Relaxed surfaces of ErIrBe4 (F-43m)

Miller indices refer to the conventional cell with roughly a = 6.5 Å. A slab's termination, or an adsorbate's site, needn't be the most stable one. Unless it was free, the lattice is the bulk crystal's, which may come from another functional.

A (111) slab (16 Be, 4 Er and 4 Ir atoms), relaxed in r2SCAN with the first 8 atoms held:
24
Lattice="4.6272 0 0 -2.3136 4.0073 0 0 0 28.9653" pbc="T T F"
Ir 0 0 12.825
Be 2.314 1.336 13.266
Er 0 2.672 13.769
Be 1.132 0.653 15.196
Be 3.496 0.653 15.196
Be 2.314 2.701 15.196
Ir 0 2.672 16.603
Be 0 0 17.044
Be 0 1.388 7.77
Be -1.112 3.313 7.77
Be 1.112 3.313 7.77
Ir 2.314 1.336 8.942
Be 0 2.672 9.519
Er 0 0 9.986
Be 2.314 0.024 11.419
Be 1.177 1.992 11.419
Be 3.45 1.992 11.419
Er 2.314 1.336 17.564
Be 0 1.326 19.048
Be -1.165 3.344 19.048
Be 1.165 3.344 19.048
Ir 2.314 1.336 20.268
Be 0 2.672 20.727
Er 0 0 21.557

A (110) slab (20 Be, 5 Er and 5 Ir atoms), relaxed in r2SCAN:
30
Lattice="4.6272 0 0 0 6.5438 0 0 0 26.7975" pbc="T T F"
Be 0 2.617 7.933
Er 0 6.48 8.419
Be 1.163 4.017 8.873
Be 3.464 4.017 8.873
Ir 2.314 1.768 8.975
Be 2.314 5.739 9.886
Be 0 2.365 9.981
Be 1.153 0.733 10.961
Be 3.474 0.733 10.961
Ir 0 4.972 11.039
Er 2.314 3.276 11.138
Be 2.314 5.783 12.2
Be 0 2.449 12.283
Er 0 0.02 13.399
Ir 2.314 1.67 13.399
Be 1.125 4.104 13.399
Be 3.502 4.104 13.399
Be 0 2.449 14.514
Be 2.314 5.783 14.597
Er 2.314 3.276 15.66
Be 1.153 0.733 15.836
Be 3.474 0.733 15.836
Ir 0 4.972 15.759
Be 0 2.365 16.817
Be 2.314 5.739 16.912
Ir 2.314 1.768 17.823
Be 1.163 4.017 17.924
Be 3.464 4.017 17.924
Er 0 6.48 18.379
Be 0 2.617 18.865

A (331) slab (28 Be, 7 Er and 7 Ir atoms), relaxed in r2SCAN with the first 18 atoms held:
42
Lattice="4.6272 0 0 2.3136 10.0847 0 0 0 26.4903" pbc="T T F"
Be 2.314 6.381 11.344
Be 1.182 1.31 11.377
Be 3.445 1.31 11.377
Ir 2.314 9.023 11.936
Be 4.627 3.208 12.144
Er 4.627 7.431 12.311
Be 2.314 0.012 12.845
Be 3.496 5.025 12.878
Be 5.759 5.025 12.878
Ir 2.314 2.654 13.437
Be 2.314 6.923 13.645
Er 4.627 1.062 13.812
Be 4.627 3.727 14.347
Be 3.445 8.74 14.379
Be 5.809 8.74 14.379
Ir 4.627 6.369 14.938
Be 2.314 0.554 15.146
Er 2.314 4.777 15.314
Be 4.632 2.302 7.992
Be 1.094 3.998 8.568
Be 3.534 3.995 8.567
Ir 2.312 1.788 9.106
Er 2.313 9.929 9.068
Be 2.315 5.852 9.236
Be 3.474 7.56 9.896
Be 5.781 7.559 9.896
Be 4.627 2.596 9.987
Ir 4.627 5.36 10.342
Be 4.627 9.567 10.601
Er 2.314 3.744 10.855
Be 1.147 2.385 15.876
Be 3.481 2.386 15.876
Be 2.313 7.459 15.895
Ir 4.627 0.112 16.283
Be 4.627 4.138 16.59
Er 4.627 8.528 17.09
Be 2.315 1.208 17.18
Be 3.476 5.979 17.372
Be 5.776 5.976 17.373
Ir 2.316 3.657 17.695
Er 4.629 1.957 18.451
Be 4.621 4.71 18.56

A (100) slab (40 Be, 10 Er and 10 Ir atoms), relaxed in r2SCAN:
60
Lattice="6.5438 0 0 0 6.5438 0 0 0 31.6396" pbc="T T F"
Ir 4.908 1.636 8.202
Be 2.661 0.863 8.686
Be 0.611 2.409 8.686
Be 5.686 3.876 8.684
Be 4.13 5.94 8.684
Er 3.083 3.463 8.918
Er 0.189 6.353 8.918
Be 4.147 0.875 10.202
Be 5.669 2.397 10.202
Be 0.718 3.989 10.165
Be 2.553 5.827 10.165
Ir 1.636 1.636 10.883
Ir 4.908 4.908 10.866
Be 5.814 0.735 11.644
Be 4.002 2.537 11.644
Be 2.453 4.086 11.645
Be 0.819 5.73 11.645
Er 3.321 0.038 12.573
Er 6.494 3.234 12.573
Be 0.825 0.77 13.318
Be 2.447 2.502 13.318
Be 4.034 4.088 13.326
Be 5.781 5.727 13.326
Ir 1.636 4.908 14.126
Ir 4.908 1.636 14.3
Be 2.498 0.802 15.017
Be 0.774 2.47 15.017
Be 5.716 4.072 15.028
Be 4.1 5.744 15.028
Er 0.036 0 15.82
Er 3.236 3.272 15.82
Be 4.1 0.8 16.612
Be 5.716 2.472 16.612
Be 0.774 4.074 16.622
Be 2.498 5.742 16.622
Ir 4.908 4.908 17.34
Ir 1.636 1.636 17.514
Be 5.781 0.817 18.313
Be 4.034 2.455 18.313
Be 2.447 4.042 18.321
Be 0.825 5.774 18.321
Er 6.494 3.31 19.067
Er 3.321 6.506 19.067
Be 0.819 0.814 19.995
Be 2.453 2.458 19.995
Be 4.002 4.007 19.995
Be 5.814 5.809 19.995
Ir 4.908 1.636 20.774
Ir 1.636 4.908 20.757
Be 5.669 4.147 21.438
Be 4.147 5.669 21.438
Be 2.553 0.717 21.475
Be 0.718 2.555 21.475
Er 0.189 0.191 22.722
Er 3.083 3.081 22.722
Be 4.13 0.604 22.956
Be 5.686 2.668 22.956
Be 0.611 4.135 22.954
Be 2.661 5.681 22.954
Ir 4.908 4.908 23.438
